Relaxed structures from a DFT study of the recoil ejection of Cl from the surface of initially bare W(110), then modified (added Cl: 3.5 per nm²)

They can include metastable forms, forms that only their symmetry keeps from distorting, and reference structures, such as a clean host or a free molecule. Many lattices were held, and may come from another functional. Learned potentials proposed many of the starting structures, and made any amorphous part.

A slab (3 Cl and 60 W atoms), relaxed in r2SCAN with the first 24 atoms held:
63
Lattice="10.4849 0 0 -3.8127 8.0879 0 0 0 24.8" pbc="T T F"
W 1.43 0.674 2
W 6.672 0.674 2
W -0.953 2.022 2
W 4.289 2.022 2
W 1.906 3.37 2
W 7.149 3.37 2
W -0.477 4.718 2
W 4.766 4.718 2
W -2.86 6.066 2
W 2.383 6.066 2
W 0 7.414 2
W 5.242 7.414 2
W 0 0 4.235
W 5.242 0 4.235
W 2.86 1.348 4.235
W 8.102 1.348 4.235
W 0.477 2.696 4.235
W 5.719 2.696 4.235
W -1.906 4.044 4.235
W 3.336 4.044 4.235
W 0.953 5.392 4.235
W 6.196 5.392 4.235
W -1.43 6.74 4.235
W 3.813 6.74 4.235
W 1.432 0.67 6.466
W 6.67 0.677 6.471
W -0.951 2.023 6.465
W 4.29 2.023 6.471
W 1.91 3.368 6.472
W 7.148 3.369 6.464
W -0.477 4.718 6.464
W 4.767 4.718 6.472
W -2.859 6.067 6.468
W 2.384 6.064 6.468
W 0 7.412 6.476
W 5.24 7.415 6.465
W 2.846 1.342 8.709
W 8.099 1.359 8.7
W 0.476 2.678 8.685
W 5.72 2.698 8.715
W 3.333 4.044 8.71
W -1.907 4.056 8.693
W 0.96 5.383 8.708
W 6.206 5.381 8.687
W -1.425 6.743 8.71
W 3.81 6.739 8.702
W 1.447 8.085 8.699
W 6.676 8.077 8.707
W -0.932 2.012 10.824
W 4.314 2.002 10.831
W -0.479 4.638 10.814
W 5.238 7.444 10.822
W 6.709 0.612 10.872
W 1.42 0.751 10.879
W 1.955 3.322 10.894
W 7.123 3.43 10.886
W 4.765 4.768 10.858
W 7.619 6.016 10.88
W 2.319 6.127 10.89
W 0.012 7.34 10.869
Cl 6.044 2.046 12.787
Cl 3.004 4.704 12.799
Cl -1.734 7.381 12.774
